Relaxed surfaces of BaZnF4 (Cmc21)

Miller indices refer to the conventional cell with roughly a = 4.2 Å, b = 14.4 Å, c = 5.8 Å. A slab's termination, or an adsorbate's site, needn't be the most stable one. Unless it was free, the lattice is the bulk crystal's, which may come from another functional.

A (010) slab (4 Ba, 16 F and 4 Zn atoms), relaxed in r2SCAN+rVV10:
24
Lattice="4.2137 0 0 0 5.7633 0 0 0 28.6756" pbc="T T F"
F 0 1.341 8
F 0 4.33 8.374
Ba 2.107 5.73 8.958
Zn 0 2.686 9.385
F 2.107 2.655 9.649
F 0 0.924 10.539
F 0 3.73 11.104
F 2.107 5.486 11.874
Zn 0 5.504 12.111
Ba 2.107 2.775 12.787
F 0 1.277 13.312
F 0 4.254 13.622
F 2.107 1.372 15.054
F 2.107 4.159 15.363
Ba 0 5.657 15.889
Zn 2.107 2.622 16.565
F 0 2.604 16.801
F 2.107 0.848 17.571
F 2.107 3.806 18.137
F 0 5.536 19.026
Zn 2.107 5.567 19.291
Ba 0 2.849 19.718
F 2.107 1.448 20.302
F 2.107 4.223 20.676
